Relaxed structures from a DFT study of the L12 Al3Sc(111) / 8.1 N atoms per nm² / L12 Al3Sc(111) junction

They can include metastable forms and reference structures, such as a clean host or a free molecule. Learned potentials proposed many of the starting structures, and made any amorphous part.

One of the parted halves (44 Al and 15 Sc atoms), relaxed in r2SCAN with the first 24 atoms held:
59
Lattice="10.0101 0 0 -5.005 8.669 0 0 0 35" pbc="T T F"
Al 1.673 0 25.609
Sc 6.678 0 25.609
Al -0.829 1.445 25.609
Al 4.176 1.445 25.609
Sc 1.673 2.89 25.609
Al 6.678 2.89 25.609
Al -0.829 4.335 25.609
Al 4.176 4.335 25.609
Sc -3.332 5.779 25.609
Al 1.673 5.779 25.609
Al -0.829 7.224 25.609
Al 4.176 7.224 25.609
Sc 3.341 0 27.968
Al 8.346 0 27.968
Al 0.839 1.445 27.968
Al 5.844 1.445 27.968
Sc -1.664 2.89 27.968
Al 3.341 2.89 27.968
Al 0.839 4.335 27.968
Al 5.844 4.335 27.968
Al -1.664 5.779 27.968
Sc 3.341 5.779 27.968
Al -4.166 7.224 27.968
Al 0.839 7.224 27.968
Al 1.67 0.035 18.376
Al -0.811 1.477 18.397
Al 6.699 2.864 18.447
Al -0.851 4.357 18.385
Al -0.859 7.229 18.399
Al 4.195 1.421 18.452
Sc 1.71 2.938 18.52
Al 1.506 5.841 18.487
Sc 6.627 5.778 18.518
Al 4.212 7.403 18.485
Sc 6.67 0.021 18.559
Al 0.828 1.422 20.82
Al 3.371 2.878 20.831
Al 0.848 4.344 20.841
Al 5.841 4.303 20.827
Al -1.635 5.779 20.819
Sc 3.349 5.771 20.819
Al 5.835 7.222 20.84
Al 8.373 0.012 20.855
Al 5.847 1.442 20.866
Sc -1.649 2.89 20.924
Al 0.82 7.21 20.856
Sc -1.669 8.658 20.922
Al 2.502 1.459 23.232
Al 0.015 2.891 23.246
Sc 5.015 2.883 23.223
Al -2.507 4.347 23.232
Al 2.511 4.338 23.231
Sc 0.004 5.777 23.226
Al 5.006 5.777 23.23
Al -2.502 7.218 23.245
Al 2.509 7.221 23.223
Sc -4.997 8.668 23.226
Al 7.519 1.44 23.252
Al 0.007 8.661 23.253

One of the parted halves (46 Al, 6 N and 15 Sc atoms), relaxed in r2SCAN with the first 24 atoms held:
67
Lattice="10.0101 0 0 -5.005 8.669 0 0 0 35" pbc="T T F"
Al 1.668 0 6.5
Sc 6.673 0 6.5
Al -0.834 1.445 6.5
Al 4.171 1.445 6.5
Sc 1.668 2.89 6.5
Al 6.673 2.89 6.5
Al -0.834 4.335 6.5
Al 4.171 4.335 6.5
Sc -3.337 5.779 6.5
Al 1.668 5.779 6.5
Al -0.834 7.224 6.5
Al 4.171 7.224 6.5
Sc 3.337 0 8.859
Al 8.342 0 8.859
Al 0.834 1.445 8.859
Al 5.839 1.445 8.859
Sc -1.668 2.89 8.859
Al 3.337 2.89 8.859
Al 0.834 4.335 8.859
Al 5.839 4.335 8.859
Al -1.668 5.779 8.859
Sc 3.337 5.779 8.859
Al -4.171 7.224 8.859
Al 0.834 7.224 8.859
Sc 9.997 0 11.2
Al 2.508 1.438 11.231
Sc 5.014 2.896 11.212
Sc 0.009 5.773 11.212
Al -2.498 7.231 11.231
Al 5.006 0 11.261
Al 7.497 1.44 11.256
Al -0.01 2.886 11.256
Al -2.494 4.335 11.257
Al 2.511 4.334 11.257
Al 4.995 5.783 11.256
Al 2.492 7.229 11.256
Al 1.628 0.001 13.496
Al 9.18 1.425 13.584
Al 4.192 1.455 13.554
Al 6.651 2.882 13.63
Al 4.196 4.285 13.604
Al -0.809 4.383 13.604
Al 1.647 5.786 13.629
Al -0.812 7.213 13.554
Al 4.175 7.244 13.584
Sc 1.654 2.877 13.686
Sc 6.659 5.793 13.687
Sc 6.703 0 13.837
Al -1.72 8.666 15.615
Sc -1.636 2.898 15.963
Sc 3.369 5.769 15.963
Al 3.326 2.97 16.112
Al 5.862 4.246 16.053
Al 0.858 4.42 16.053
Al -1.679 5.697 16.112
Al 0.78 1.478 16.171
Al 5.725 1.57 16.171
Al 0.719 7.096 16.172
Al 5.785 7.189 16.172
N 1.682 8.667 16.236
N -3.279 8.668 16.775
N 4.029 1.41 16.908
N -0.977 7.256 16.912
Al 3.376 8.667 16.905
N -0.786 1.556 17.11
N 4.219 7.11 17.11
Sc 3.232 0 18.094

One of the parted halves (44 Al, 1 N and 15 Sc atoms), relaxed in r2SCAN with the first 24 atoms held:
60
Lattice="10.0101 0 0 -5.005 8.669 0 0 0 35" pbc="T T F"
Al 1.673 0 25.609
Sc 6.678 0 25.609
Al -0.829 1.445 25.609
Al 4.176 1.445 25.609
Sc 1.673 2.89 25.609
Al 6.678 2.89 25.609
Al -0.829 4.335 25.609
Al 4.176 4.335 25.609
Sc -3.332 5.779 25.609
Al 1.673 5.779 25.609
Al -0.829 7.224 25.609
Al 4.176 7.224 25.609
Sc 3.341 0 27.968
Al 8.346 0 27.968
Al 0.839 1.445 27.968
Al 5.844 1.445 27.968
Sc -1.664 2.89 27.968
Al 3.341 2.89 27.968
Al 0.839 4.335 27.968
Al 5.844 4.335 27.968
Al -1.664 5.779 27.968
Sc 3.341 5.779 27.968
Al -4.166 7.224 27.968
Al 0.839 7.224 27.968
Al 1.695 0.044 18.319
Al 6.773 2.792 18.346
Al 4.252 1.41 18.443
Al -0.753 1.457 18.381
Al -0.733 4.344 18.388
Al -0.746 7.22 18.421
Sc 1.753 2.907 18.504
Sc -3.262 5.77 18.465
Al 1.581 5.818 18.475
Al 4.223 7.203 18.53
Sc 1.752 8.631 18.553
N 5.115 5.875 19.716
Al 5.779 4.295 20.706
Al 0.824 1.404 20.79
Al 5.849 1.429 20.818
Al 3.339 2.842 20.834
Al 0.846 4.33 20.833
Al -1.589 5.784 20.829
Al 8.372 0.036 20.867
Sc -1.676 2.915 20.89
Sc 3.334 5.762 20.916
Al -4.11 7.235 20.881
Al 0.83 7.197 20.854
Sc -1.654 8.644 20.912
Al 2.501 1.441 23.226
Al 7.511 1.462 23.24
Al 0.007 2.89 23.236
Sc 5.009 2.904 23.18
Al -2.503 4.367 23.224
Sc 0.014 5.774 23.226
Al -2.488 7.206 23.25
Sc -5.003 8.663 23.212
Al 5.013 0 23.253
Al 2.496 4.321 23.259
Al 5.019 5.78 23.266
Al 2.498 7.239 23.255

One of the parted halves (54 Al, 7 N and 18 Sc atoms), relaxed in r2SCAN with the first 24 atoms held:
79
Lattice="10.0101 0 0 -5.005 8.669 0 0 0 35" pbc="T T F"
Al 1.668 0 6.5
Sc 6.673 0 6.5
Al -0.834 1.445 6.5
Al 4.171 1.445 6.5
Sc 1.668 2.89 6.5
Al 6.673 2.89 6.5
Al -0.834 4.335 6.5
Al 4.171 4.335 6.5
Sc -3.337 5.779 6.5
Al 1.668 5.779 6.5
Al -0.834 7.224 6.5
Al 4.171 7.224 6.5
Sc 3.337 0 8.859
Al 8.342 0 8.859
Al 0.834 1.445 8.859
Al 5.839 1.445 8.859
Sc -1.668 2.89 8.859
Al 3.337 2.89 8.859
Al 0.834 4.335 8.859
Al 5.839 4.335 8.859
Al -1.668 5.779 8.859
Sc 3.337 5.779 8.859
Al -4.171 7.224 8.859
Al 0.834 7.224 8.859
Al 5 0.005 11.231
Al 2.511 1.443 11.232
Al 7.506 1.453 11.231
Al 0.005 2.89 11.216
Al 2.51 4.337 11.232
Al 7.506 4.327 11.231
Al 5 5.775 11.231
Al -2.504 7.22 11.216
Al 2.501 7.229 11.216
Sc 0 0.001 11.251
Sc 5.003 2.89 11.277
Sc 0 5.78 11.251
Al 1.667 -0.001 13.579
Sc 6.673 0.004 13.611
Al -0.832 1.444 13.579
Sc 1.675 2.89 13.611
Al -0.832 4.337 13.579
Al 1.667 5.781 13.577
Sc 6.672 5.776 13.611
Al -0.834 7.223 13.579
Al 4.171 7.227 13.578
Al 4.172 1.445 13.654
Al 6.67 2.89 13.656
Al 4.171 4.335 13.653
Sc -1.511 2.892 15.935
Sc 3.257 5.918 15.933
Sc -1.746 8.535 15.936
Al 8.363 0.065 16.024
Al 0.878 1.4 16.024
Al 0.877 4.385 16.025
Al -1.648 5.72 16.023
Al 0.771 7.241 16.025
Al 5.776 7.213 16.023
Al 5.881 1.378 16.07
Al 3.256 2.893 16.071
Al 5.88 4.406 16.07
N 5.004 2.892 16.976
N 5.006 0.008 17.244
N 7.503 1.45 17.245
N 2.506 1.452 17.245
N 2.505 4.334 17.245
N 7.502 4.336 17.246
N 5.005 5.777 17.244
Al 1.635 0.039 18.44
Al 9.161 1.402 18.442
Al 4.2 1.497 18.399
Al 6.615 2.892 18.403
Al 4.197 4.29 18.4
Al -0.849 4.385 18.44
Al 1.636 5.749 18.439
Al -0.786 7.218 18.444
Al 4.216 7.238 18.438
Sc 1.581 2.894 18.61
Sc -3.294 5.859 18.605
Sc 1.713 8.598 18.609

One of the parted halves (36 Al and 12 Sc atoms), relaxed in r2SCAN with the first 24 atoms held:
48
Lattice="10.0101 0 0 -5.005 8.669 0 0 0 35" pbc="T T F"
Al 1.673 0 25.609
Sc 6.678 0 25.609
Al -0.829 1.445 25.609
Al 4.176 1.445 25.609
Sc 1.673 2.89 25.609
Al 6.678 2.89 25.609
Al -0.829 4.335 25.609
Al 4.176 4.335 25.609
Sc -3.332 5.779 25.609
Al 1.673 5.779 25.609
Al -0.829 7.224 25.609
Al 4.176 7.224 25.609
Sc 3.341 0 27.968
Al 8.346 0 27.968
Al 0.839 1.445 27.968
Al 5.844 1.445 27.968
Sc -1.664 2.89 27.968
Al 3.341 2.89 27.968
Al 0.839 4.335 27.968
Al 5.844 4.335 27.968
Al -1.664 5.779 27.968
Sc 3.341 5.779 27.968
Al -4.166 7.224 27.968
Al 0.839 7.224 27.968
Al 8.314 0 20.771
Al 5.857 1.419 20.77
Al 0.853 1.471 20.769
Al 3.309 2.89 20.772
Al 0.853 4.309 20.77
Al 5.857 4.36 20.77
Al -1.696 5.779 20.771
Al -4.153 7.198 20.77
Al 0.853 7.25 20.769
Sc 3.34 0 20.912
Sc -1.665 2.89 20.913
Sc 3.34 5.779 20.912
Al 5.039 0 23.212
Al 7.495 1.417 23.208
Al 2.49 1.473 23.208
Al 0.034 2.89 23.212
Al 2.49 4.306 23.208
Al -2.516 4.363 23.208
Al 5.039 5.779 23.212
Al -2.516 7.196 23.208
Al 2.49 7.253 23.208
Sc 0.003 0 23.255
Sc 5.008 2.89 23.256
Sc 0.003 5.78 23.255
